Relaxed surfaces of NaVLi2Si4O12 (P21)

Miller indices refer to the conventional cell with roughly a = 5.2 Å, b = 9.0 Å, c = 10.0 Å, beta = 108.8°. A slab's termination, or an adsorbate's site, needn't be the most stable one. Unless it was free, the lattice is the bulk crystal's, which may come from another functional.

A (11-1) slab (12 Li, 6 Na, 72 O, 24 Si and 6 V atoms), relaxed in r2SCAN with the first 46 atoms held:
120
Lattice="9.6854 0 0 1.0766 10.3373 0 0 0 28.1689" pbc="T T F"
O 7.036 1.311 11.719
O 7.594 6.501 11.689
Li 6.18 3.095 11.853
Li 6.735 8.274 11.872
O 5.361 5.051 12.107
O 5.874 10.272 12.097
Si 3.22 0.034 12.35
Si 3.783 5.18 12.356
Na 0.797 3.517 12.514
O 9.512 1.023 12.685
O 10.073 6.104 12.671
O 3.131 3.871 13.085
O 7.696 4.163 13.114
O 3.71 9.044 13.103
O 3.403 6.501 13.229
O 8.121 9.324 13.153
O 2.842 1.299 13.311
V 6.159 0.343 13.447
V 6.756 5.499 13.424
O 5.321 2.347 13.472
O 5.879 7.478 13.475
Si 3.789 2.551 13.811
Si 4.348 7.702 13.809
Si 9.695 6.283 14.25
Si 9.132 1.099 14.267
O 7.554 1.246 14.504
O 8.117 6.45 14.464
O 5.87 5.058 14.74
O 0.269 2.4 14.811
Li 6.723 3.098 14.814
Li 7.269 8.259 14.8
O 6.296 10.264 14.754
O 0.843 7.525 14.875
O 0.596 4.958 15.006
O 1.176 10.14 15.019
O 3.463 2.659 15.406
O 4.037 7.905 15.402
Na 2.433 0.113 15.615
Si 9.643 3.666 15.799
Si 10.202 8.842 15.783
O 8.67 9.029 16.132
O 8.113 3.839 16.162
Li 6.735 0.465 16.316
Li 7.256 5.623 16.297
O 5.874 2.463 16.54
O 6.438 7.579 16.55
O 5.531 7.927 7.518
O 4.827 2.604 7.612
Li 5.506 0.765 7.683
O 8.063 3.669 8.322
O 8.578 8.843 8.301
Na 9.78 1.326 8.455
O 3.262 6.548 8.476
O 2.503 1.412 8.631
Si 4.298 7.779 8.607
O 3.325 9.1 8.648
O 2.72 3.944 8.715
V 6.874 8.053 8.748
O 6.782 1.571 8.834
Si 3.638 2.604 8.766
V 6.251 3.132 8.779
O 7.43 6.572 8.878
O 5.157 4.84 9.008
O 5.662 10.231 8.989
Si 3.042 0.012 9.333
Si 3.607 5.187 9.297
Si 8.495 3.8 9.888
O 5.268 7.663 9.92
Si 9.024 8.933 9.875
O 4.623 2.501 10.057
O 9.943 10.222 10.306
O 6.972 3.815 10.413
O 9.441 4.993 10.414
O 7.499 8.948 10.385
Li 5.645 0.603 10.474
O 9.222 2.427 10.486
Li 6.19 5.764 10.459
O 9.794 7.639 10.56
O 2.511 0.106 10.885
O 3.128 5.378 10.863
Si 8.562 1.15 11.344
Si 9.12 6.328 11.32
Na 1.785 8.093 12.203
Si 4.273 2.57 16.822
Si 4.848 7.72 16.851
O 0.867 3.626 17.139
Na 1.952 6.123 17.239
O 1.354 8.622 17.178
O 3.64 1.221 17.458
O 4.233 6.391 17.562
O 6.334 4.793 17.688
O 4.435 9.041 17.709
O 6.825 9.982 17.675
O 3.912 3.825 17.804
O 8.386 1.659 17.903
V 7.13 3.088 17.895
O 8.84 6.847 18.015
V 7.627 8.277 17.963
Si 5.36 10.288 18.329
Si 4.886 5.078 18.374
Si 10.036 3.799 18.684
Si 10.489 8.945 18.725
O 8.907 9.295 18.834
O 8.436 3.971 18.89
O 6.214 2.632 19.162
O 0.954 5.205 19.184
O 6.667 7.83 19.168
O 1.525 10.303 19.193
Si 9.216 1.313 19.352
O 0.752 2.462 19.485
Si 9.544 6.444 19.514
O 1.026 7.634 19.632
O 4.449 0.354 19.834
Li 6.537 0.428 19.915
O 4.982 5.166 19.933
Na 3.882 2.582 20.046
Li 6.615 6.245 20.381
O 8.175 1.402 20.534
Li 7.658 3.206 20.567
O 8.495 6.173 20.634

A (11-1) slab (12 Li, 6 Na, 72 O, 24 Si and 6 V atoms), relaxed in r2SCAN with the first 44 atoms held:
120
Lattice="9.6854 0 0 1.0766 10.3373 0 0 0 27.9251" pbc="T T F"
Li 6.18 3.095 11.61
Li 6.735 8.274 11.628
O 5.361 5.051 11.863
O 5.874 10.272 11.853
Si 3.22 0.034 12.107
Si 3.783 5.18 12.112
Na 0.797 3.517 12.27
O 9.512 1.023 12.441
O 10.073 6.104 12.427
O 3.131 3.871 12.841
O 7.696 4.163 12.87
O 3.71 9.044 12.859
O 8.121 9.324 12.909
O 3.403 6.501 12.985
O 2.842 1.299 13.068
V 6.159 0.343 13.203
O 5.321 2.347 13.228
V 6.756 5.499 13.18
O 5.879 7.478 13.231
Si 3.789 2.551 13.567
Si 4.348 7.702 13.565
Si 9.132 1.099 14.023
Si 9.695 6.283 14.006
O 8.117 6.45 14.221
O 7.554 1.246 14.26
O 5.87 5.058 14.496
O 6.296 10.264 14.51
O 0.269 2.4 14.568
Li 6.723 3.098 14.57
O 0.843 7.525 14.631
Li 7.269 8.259 14.557
O 0.596 4.958 14.762
O 1.176 10.14 14.775
O 3.463 2.659 15.163
O 4.037 7.905 15.158
Na 2.433 0.113 15.372
Si 10.202 8.842 15.539
Si 9.643 3.666 15.556
O 8.113 3.839 15.918
O 8.67 9.029 15.888
Li 6.735 0.465 16.072
Li 7.256 5.623 16.053
O 5.874 2.463 16.297
O 6.438 7.579 16.307
O 4.516 2.705 7.344
O 5.077 7.925 7.316
Na 8.707 1.033 7.411
O 8.886 3.305 7.901
O 9.352 9.156 7.91
O 2.32 1.244 8.321
O 2.905 6.421 8.309
Si 3.309 2.51 8.413
Si 3.902 7.666 8.391
O 6.653 1.587 8.549
O 7.254 6.811 8.474
V 5.744 2.915 8.713
O 2.425 3.833 8.652
V 6.337 8.1 8.679
O 2.984 8.97 8.715
O 4.892 4.789 8.926
O 5.435 9.997 8.923
Si 3.341 5.09 9.135
Si 3.894 10.265 9.138
Si 8.669 3.626 9.405
Si 9.151 8.894 9.422
O 4.373 2.322 9.749
O 7.031 3.814 9.737
O 4.97 7.475 9.715
O 7.535 8.97 9.829
Li 5.664 0.433 10.088
Li 6.224 5.598 10.058
O 9.39 4.896 10.195
O 9.73 7.531 10.21
O 9.928 10.046 10.343
O 9.183 2.387 10.384
O 2.396 0.134 10.725
O 2.977 5.348 10.718
Si 9.12 6.257 11.028
Si 8.544 1.096 11.11
Na 1.961 8.499 11.08
O 7.002 1.299 11.507
O 7.59 6.475 11.466
Na 2.119 5.856 16.436
Si 4.267 2.564 16.553
Si 4.831 7.719 16.579
O 0.83 3.654 16.934
O 1.37 8.696 16.931
O 3.68 1.229 17.268
O 4.232 6.39 17.31
O 3.902 3.831 17.53
O 6.346 4.818 17.475
O 4.479 9.032 17.479
O 6.893 9.993 17.483
V 7.124 3.103 17.599
V 7.668 8.257 17.608
O 8.403 1.71 17.709
O 8.93 6.866 17.725
Si 4.861 5.073 18.113
Si 5.394 10.268 18.094
Si 9.997 3.836 18.474
Si 10.561 8.989 18.465
O 8.403 4.035 18.726
O 8.952 9.236 18.694
O 6.203 2.616 18.878
O 6.765 7.805 18.897
O 0.486 0.018 18.962
O 0.988 5.206 18.99
Si 9.241 1.346 19.143
Si 9.707 6.522 19.196
O 0.741 2.514 19.3
O 1.192 7.679 19.349
Li 6.54 0.646 19.355
O 4.5 0.304 19.61
Na 3.785 2.522 19.697
O 5.007 5.138 19.671
Li 6.815 5.962 19.725
O 8.167 1.358 20.305
Li 7.526 3.084 20.281
Li 8.086 8.305 20.322
O 8.625 6.527 20.35

A (130) slab (20 Li, 10 Na, 120 O, 40 Si and 10 V atoms), relaxed in r2SCAN with the first 68 atoms held:
200
Lattice="10.0124 0 0 -5.0539 17.3445 0 0 0 27.7492" pbc="T T F"
V 1.248 5.511 11.541
V -1.343 14.177 11.537
O 2.531 4.715 12.237
O 1.716 7.278 12.246
O -0.109 13.347 12.243
O -0.841 15.926 12.29
O 3.303 1.572 12.425
O 0.801 10.258 12.394
Na 4.561 13.193 12.429
O 6.526 9.017 12.533
O 9.005 0.34 12.611
O 5.849 0.687 12.57
Si 4.823 1.96 12.626
Si 9.282 1.964 12.611
O 0.013 5.27 12.603
Si 3.21 7.75 12.576
Si 7.574 7.774 12.618
Si 2.32 10.641 12.614
Si 6.778 10.63 12.625
O -2.626 13.928 12.565
Si 0.658 16.404 12.592
Si 5.022 16.452 12.595
O 3.336 9.364 12.654
O 0.789 2.337 12.849
Na 5.356 5.176 12.826
O -0.939 8.263 12.901
O -1.714 10.989 12.876
O -3.496 16.963 12.859
O 7.019 6.703 13.721
O 5.752 11.269 13.727
O 4.519 15.404 13.744
O 8.266 2.521 13.761
Li 1.209 4.075 13.914
Li 0.372 6.931 13.935
Li -1.304 12.739 13.909
Li -2.152 15.627 13.949
O 5.075 2.788 14.013
O 3.713 7.217 14.038
V 2.026 1.063 14.099
V -0.437 9.741 14.102
O 2.596 11.394 14.054
O 1.213 15.923 14.052
O 3.261 0.233 14.805
O 0.846 8.945 14.799
O 0.031 11.509 14.808
O 2.528 2.812 14.852
Na 7.93 0.078 14.991
O 1.618 5.802 14.986
O -0.884 14.488 14.956
O 0.743 0.814 15.126
O 4.165 4.917 15.132
Si 1.526 11.98 15.138
O 4.842 13.248 15.095
Si 4.027 3.29 15.154
Si 8.391 3.337 15.156
O 7.32 4.57 15.173
Si 3.139 6.19 15.188
Si 7.597 6.194 15.173
O -1.671 9.5 15.165
Si 5.89 12.004 15.179
O 1.651 13.594 15.216
Si 0.635 14.871 15.176
Si 5.093 14.86 15.186
O -0.127 3.849 15.421
O -0.896 6.567 15.411
Na 3.671 9.407 15.388
O -3.398 15.219 15.437
O -2.624 12.493 15.463
O -2.057 9.503 7.074
O 0.301 0.647 7.233
Na 3.478 16.369 7.401
O -0.84 11.963 7.527
O 1.959 2.759 7.78
O 0.494 8.699 7.771
O -2.156 17.244 7.765
Si -1.864 10.891 7.973
Si -1.111 8.62 8.071
Si 0.63 1.993 8.184
Si -3.688 17.12 8.192
O -0.715 2.762 8.622
O -1.779 7.251 8.571
O -3.29 11.349 8.639
O -4.458 15.736 8.555
O 5.053 2.575 8.701
O 2.531 11.206 8.728
V 3.477 1.604 8.859
O 4.499 7.568 8.914
V 1.043 10.149 8.935
O 2.014 16.269 8.931
Li 2.098 4.301 9.016
Li -0.453 13.056 8.967
Li 1.453 7.354 9.105
Li -1.161 16.066 9.097
O -1.067 9.889 9.213
O 1.244 0.949 9.405
O 2.499 5.98 9.796
O -0.049 14.722 9.791
O 4.019 0.528 9.95
O 8.222 4.869 9.857
Si 4.04 6.489 9.932
O 2.412 13.761 9.883
O 3.162 3.043 10.04
Si 4.734 3.508 10.039
Si -0.798 3.604 10.049
O 4.973 5.083 9.982
Si -1.499 6.476 10.014
O 1.613 9.15 10.047
O 0.619 11.691 9.992
Si -3.318 12.221 10.021
Si 2.183 12.182 10.031
O 5.626 13.454 9.953
Si -4.092 15.063 10.043
Si 1.5 15.176 9.95
Na 5.427 9.09 10.137
O 0.705 4.083 10.329
O 0.029 6.81 10.329
O -1.846 12.784 10.288
O -2.579 15.482 10.285
Na 7.097 0.762 10.381
O 8.693 2.514 11.149
O 7.488 7.068 11.133
O 6.181 11.197 11.179
O 4.905 15.636 11.175
O 5.415 2.945 11.414
O 2.888 11.672 11.425
O 4.252 7.106 11.5
O 1.681 15.843 11.46
Li -2.117 17.163 11.525
Li 2.105 2.832 11.617
Li 0.418 8.45 11.559
Li -0.426 11.488 11.592
O 7.97 2.186 16.215
O 5.358 10.893 16.221
O 6.667 6.924 16.266
O 4.193 15.657 16.271
O 4.741 2.717 16.509
O 2.166 11.32 16.521
V 0.151 5.397 16.567
O 3.325 6.991 16.59
V -2.352 14.083 16.596
O 0.858 15.589 16.616
Li 1.209 2.644 16.743
Li -0.808 8.284 16.684
Li -3.21 16.96 16.671
Li -1.462 11.308 16.79
O 0.68 7.136 17.22
O -1.774 15.778 17.213
O 1.5 4.69 17.534
O -1.094 5.166 17.543
O -3.637 13.805 17.505
O -1.067 13.313 17.58
O 8.196 0.138 17.737
Si 2.192 7.387 17.695
O 5.535 8.826 17.734
Si -0.252 16.034 17.716
O 5.013 0.296 17.779
Si 4.395 1.756 17.752
Si 8.427 1.777 17.782
Si 6.497 7.483 17.806
O 2.423 9 17.802
Si 1.728 10.449 17.806
Si 5.789 10.47 17.808
O 2.738 1.861 17.892
O 0.072 10.504 17.877
Si 4.147 16.184 17.873
O -0.042 2.18 18.019
O -2.697 10.854 18.101
O -2.002 8.014 18.276
O -4.388 16.842 18.293
O 7.59 2.639 18.826
O 5.93 6.438 18.835
O 4.85 11.233 18.839
O 3.908 14.987 18.86
Na 6.064 4.238 19.013
O 2.37 6.557 19.094
O -0.163 15.179 19.103
O 4.607 2.419 19.245
Si 1.591 5.061 19.179
Na 3.397 12.891 19.211
Si -1.054 13.781 19.211
O 1.848 11.065 19.324
Si 2.958 2.45 19.483
Li -1.166 6.085 19.494
Si 0.17 11.078 19.492
Li -3.379 12.088 19.474
Li -4.034 14.907 19.571
Li -0.669 3.032 19.795
O 2.672 4.001 19.761
O -2.491 13.784 19.841
O 0.204 4.928 19.888
O -0.127 12.602 19.857
V 0.825 0.305 20.019
Na 4.744 8.036 20.022
V -1.86 8.74 20.002
O 2.263 1.402 20.433
O -0.565 10.007 20.39
O 9.512 1.08 20.528
O 6.681 9.159 20.541
O -1.407 7.417 20.818
O -4.06 16.321 20.918

A (021) slab (12 Li, 6 Na, 72 O, 24 Si and 6 V atoms), relaxed in r2SCAN with the first 46 atoms held:
120
Lattice="5.2244 0 0 1.2327 20.9767 0 0 0 27.0414" pbc="T T F"
Li 5.52 8.166 11.296
Li 6.161 18.643 11.301
Si 0.582 0.661 11.492
O 2.197 6.997 11.513
Si 1.205 11.163 11.469
O 2.82 17.602 11.486
O 1.971 1.474 11.783
O 2.547 12.018 11.834
O 4.537 1.616 11.877
O 5.203 12.165 11.925
O 1.133 9.739 12.156
O 1.738 20.222 12.195
O 4.724 5.195 12.637
Li 2.927 8.79 12.617
O 5.366 15.647 12.648
Li 3.53 19.27 12.621
Si 3.234 1.324 12.808
Si 3.852 11.826 12.777
Na 1.948 4.49 12.994
O 4.719 7.858 13.084
O 5.324 18.312 13.064
O 3.913 10.364 13.427
O 4.518 20.849 13.484
Na 1.28 13.72 13.59
Si 4.642 6.417 13.735
Si 5.252 16.879 13.731
O 3.087 2.54 13.889
O 3.729 12.998 13.91
V 5.54 9.55 14.158
V 6.142 19.982 14.185
O 1.939 8.459 14.386
O 2.544 18.9 14.352
O 3.253 6.128 14.549
O 1.031 10.986 14.593
O 3.91 16.62 14.624
O 0.409 0.404 14.667
O 0.687 6.111 14.718
O 1.254 16.598 14.796
Si 1.99 7.017 15.081
Si 2.605 17.472 15.072
Li 2.933 10.079 15.361
Li 3.524 20.578 15.355
Si 3.201 2.599 15.529
O 4.816 9.037 15.546
Si 3.811 13.073 15.551
O 5.426 19.409 15.572
O 3.121 20.488 7.839
O 2.462 9.992 7.852
O 5.02 10.005 7.929
O 4.37 18.029 7.917
O 5.667 20.49 7.902
O 3.711 7.567 7.993
Si 4.386 19.555 8.309
Si 3.734 9.105 8.36
Na 3.881 1.813 8.592
O 2.191 3.163 8.573
Li 5.367 6.77 8.58
O 2.815 13.607 8.633
Li 5.999 17.231 8.583
Na 4.902 12.775 8.689
Si 1.161 9.81 8.778
Si 1.812 20.287 8.764
O 1.924 5.818 9.148
O 2.523 16.279 9.177
O 1.147 8.308 9.411
O 1.783 18.773 9.352
Si 1.925 4.222 9.664
Si 2.518 14.691 9.706
O 0.484 0.495 9.866
O 1.085 11.028 9.859
V 2.725 7.228 9.972
O 3.573 8.943 10.038
V 3.352 17.715 9.959
O 4.223 19.408 9.979
O 4.407 6.364 10.262
O 5.01 16.831 10.266
O 1.02 14.506 10.421
O 0.492 4.075 10.484
O 3.051 4.204 10.91
O 3.634 14.674 10.94
Si 4.485 4.943 11.043
Si 5.062 15.416 11.063
O 4.598 3.37 15.813
O 5.251 13.81 15.763
O 2.021 3.627 16.011
O 2.621 14.088 16.016
O 3.112 1.173 16.243
O 3.726 11.651 16.267
Li 4.978 0.42 16.532
Li 5.605 10.901 16.534
O 2.121 7.11 16.7
O 2.738 17.577 16.703
Si 0.616 3.468 16.874
Si 1.219 13.945 16.899
O 2.11 9.767 17.168
O 2.744 20.25 17.156
O 0.723 1.917 17.496
O 1.32 12.398 17.514
Si 2.68 18.793 17.747
Si 2.05 8.31 17.766
Na 3.874 15.434 17.875
O 0.423 4.564 17.97
Na 3.262 4.722 17.982
O 0.981 15.053 17.962
V 2.236 1.118 18.216
V 2.842 11.612 18.243
O 4.579 10.429 18.527
O 5.208 20.911 18.477
Si 4.629 8.893 18.644
Si 5.263 19.373 18.573
O 3.146 2.407 18.708
O 0.735 8.065 18.73
O 3.742 12.912 18.706
O 3.975 18.477 18.745
O 1.37 18.553 18.72
O 3.334 8.003 18.778
Li 4.937 1.555 19.096
Li 5.537 12.074 19.126
O 1.486 0.563 19.561
O 2.093 11.067 19.592

A (110) slab (12 Li, 6 Na, 72 O, 24 Si and 6 V atoms), relaxed in r2SCAN with the first 43 atoms held:
120
Lattice="10.0124 0 0 -1.6846 10.2557 0 0 0 27.8254" pbc="T T F"
Li 0.38 9.15 11.742
Li 1.209 4.027 11.751
O 2.528 2.465 11.932
O 1.716 7.636 11.906
Si 4.027 2.727 12.433
Si 3.21 7.878 12.428
Si 8.391 2.768 12.459
Si 7.574 7.879 12.476
O 7.888 1.286 12.93
O -0.127 3.078 12.943
O 7.019 6.401 12.896
O -0.939 8.161 12.965
O 6.526 8.998 13.024
O 7.32 3.827 13.089
Li 1.218 1.376 13.22
O 4.165 4.148 13.227
Li 0.372 6.491 13.196
O 3.336 9.238 13.302
O 3.713 6.687 13.428
O 4.582 1.581 13.457
O 1.618 4.987 13.542
O 0.801 10.142 13.523
Si 4.004 0.109 13.905
Si 8.463 0.094 13.909
Si 3.139 5.223 13.911
Si 7.597 5.234 13.9
O -0.029 0.279 14.305
O 9.116 5.438 14.293
V 0.341 3.71 14.738
V -0.437 8.841 14.744
O 1.576 2.638 14.935
Na 6.246 2.412 15.019
O 0.846 7.804 14.95
O 7.437 0.097 15.183
O 6.581 5.141 15.175
O 4.281 0.042 15.528
O 9.071 2.981 15.504
O 3.39 5.248 15.526
O 8.341 8.101 15.545
Na 3.671 7.909 15.691
Li 0.38 1.279 16.075
Li -0.476 6.412 16.083
O 0.031 10.02 16.239
Li 2.122 6.679 7.24
O 4.335 0.066 7.393
O 3.358 5.367 7.487
Li 1.198 9.564 8.221
Li 2.069 4.14 8.275
O 0.8 5.934 8.339
O 1.639 0.841 8.37
O 8.869 4.015 8.621
O 8.039 9.146 8.623
Si 4.987 0.584 8.693
O 5.705 2.053 8.803
Si 4.123 5.714 8.805
O 4.871 7.178 8.831
O 9.033 1.33 8.881
O 8.227 6.49 8.852
Si 0.293 0.328 9.08
Si -0.559 5.451 9.072
O 2.431 8.101 9.131
O 3.285 3.05 9.26
O 5.3 4.692 9.333
O 4.45 9.818 9.338
Si 9.281 2.777 9.572
Si 4.855 3.154 9.614
Si 8.449 7.909 9.582
Si 3.978 8.289 9.588
O 3.77 0.639 9.94
O 0.837 2.983 9.903
O 0.001 8.108 9.945
V 2.281 1.629 10.063
O 2.984 5.776 10.084
V 1.42 6.77 10.122
O 0.02 5.55 10.636
O 0.822 0.425 10.656
Na 7.675 0.093 10.883
O 8.279 2.77 10.851
O 7.445 7.994 10.861
O 5.093 2.922 11.216
O 4.255 8.029 11.191
Na 5.407 5.478 11.61
O 0.874 4.873 16.245
Si 7.488 0.044 16.836
Si 3.198 0.135 16.773
Si 2.361 5.186 16.789
Si 6.853 5.18 16.809
O 6.309 3.703 17.229
O 8.33 5.521 17.226
O 8.986 0.284 17.329
O 6.439 1.151 17.344
O 5.245 8.82 17.31
O 3.24 1.593 17.428
O 5.751 6.264 17.362
O 2.448 6.721 17.376
Li -1.407 9.199 17.464
Li -0.597 3.991 17.62
O 2.043 9.293 17.846
O 2.893 4.167 17.913
O 0.877 2.559 18.173
Si 6.761 2.519 18.289
Si 5.752 7.589 18.277
O 8.369 2.558 18.401
Si 2.489 2.65 18.469
Si 1.991 7.799 18.501
V 9.75 1.322 18.93
O 7.204 7.899 18.905
O 0.526 7.481 19.046
O -0.869 10.249 18.958
O 4.487 7.159 19.342
O 5.923 2.507 19.602
O 3.297 7.983 19.581
Na 4.537 0.838 19.802
V 8.794 7.345 19.835
O 2.957 2.438 19.939
Na 4.501 4.111 20.069
O 8.584 5.86 20.342
O 9.434 1.365 20.516
Li -1.109 10.134 20.858
O -1.163 8.289 21.165

A (101) slab (12 Li, 6 Na, 72 O, 24 Si and 6 V atoms), relaxed in r2SCAN with the first 44 atoms held:
120
Lattice="8.9846 0 0 0 12.6995 0 0 0 27.6911" pbc="T T F"
Si 2.975 10.344 11.782
Si 6.016 10.417 11.793
Si 1.524 4.55 11.999
Si 7.467 4.623 12.01
O 2.351 8.944 12.344
O 6.628 9.037 12.423
O 0.009 4.969 12.483
O 8.775 11.721 12.723
O 2.987 1.703 12.839
O 6.045 11.648 12.787
Li 1.53 0.256 12.872
Li 4.561 0.261 12.884
V 7.741 0.292 12.886
Na 4.522 7.561 12.855
O 2.936 11.497 12.893
O 6.012 1.605 12.961
O 8.749 1.599 13.092
O 0.003 8.249 13.215
O 2.282 4.226 13.411
O 6.697 4.185 13.368
Si 7.49 8.626 13.748
Si 1.51 8.658 13.732
Si 2.998 2.864 13.943
Si 6.002 2.831 13.959
O 2.205 7.305 14.323
O 6.774 7.263 14.28
O 4.496 3.24 14.476
O 4.257 9.891 14.599
O 1.52 9.885 14.731
Na 0.029 3.928 14.836
Li 0.069 11.229 14.807
V 3.249 11.197 14.805
Li 6.023 11.233 14.819
O 7.429 12.692 14.798
O 7.479 9.787 14.852
O 1.553 12.541 14.904
O 4.283 12.468 14.968
O 4.501 6.521 15.208
O 2.136 2.452 15.268
O 6.843 2.546 15.347
Si 2.975 6.867 15.681
Si 6.016 6.94 15.692
Si 1.524 1.072 15.898
Si 7.467 1.145 15.909
O 4.425 0.994 7.363
O 8.534 3.125 8.084
O 2.23 12.311 8.359
Si 3.224 0.856 8.45
Li 1.484 4.003 8.531
O 6.653 12.645 8.537
Si 5.56 1.124 8.58
Li 4.679 4.084 8.736
O 2.509 2.215 8.945
O 3.05 4.967 8.855
O 6.264 5.176 8.897
O 6.006 2.574 8.95
V 7.738 4.083 9.131
Na 4.435 8.749 9.205
O 2.348 7.599 9.312
O 6.706 7.805 9.431
O 8.941 11.674 9.392
O 8.887 5.213 9.465
Na 0.069 7.686 9.524
O 4.319 0.674 9.746
Si 2.977 6.24 9.816
Si 1.474 11.985 9.788
Si 7.455 12.084 9.841
Si 6.112 6.46 9.956
O 4.527 6.608 10.368
O 2.188 10.693 10.42
O 6.732 10.758 10.381
O 1.649 0.534 10.811
V 2.87 2.141 10.83
O 7.559 3.411 10.922
O 7.462 0.572 10.956
Li 6.115 2.154 11.017
O 4.171 3.065 10.996
Li 8.909 1.924 11.079
O 1.457 3.183 11.107
O 2.262 5.742 11.263
O 4.498 9.974 11.346
O 6.754 5.917 11.397
O 0.006 1.515 16.345
O 2.262 5.572 16.294
O 6.754 5.747 16.428
O 5.949 8.306 16.584
Li 4.416 9.566 16.612
O 8.663 8.425 16.695
Li 1.623 9.335 16.674
O 2.969 10.918 16.735
O 3.067 8.079 16.769
V 7.363 9.349 16.861
O 6.141 10.955 16.88
O 2.239 0.731 17.31
O 6.68 0.796 17.271
O 0.035 4.881 17.323
Si 1.619 5.029 17.735
Si 7.469 5.25 17.875
O 8.812 10.815 17.945
Si 2.963 12.104 17.85
Si 5.966 12.203 17.903
Na 4.562 3.803 18.167
O 4.394 6.276 18.226
O 2.214 3.684 18.26
O 4.449 12.514 18.299
O 6.841 3.891 18.379
Na 8.927 2.74 18.486
V 3.246 7.406 18.56
O 1.513 8.915 18.741
O 7.001 9.275 18.746
O 1.772 6.314 18.794
O 7.542 6.522 18.836
Li 0.186 7.405 18.955
Si 1.068 10.366 19.111
Li 5.976 7.486 19.16
Si 7.716 10.633 19.241
O 2.161 11.543 19.154
O 6.722 11.878 19.332
O 4.041 8.365 19.607
O 8.917 10.496 20.328
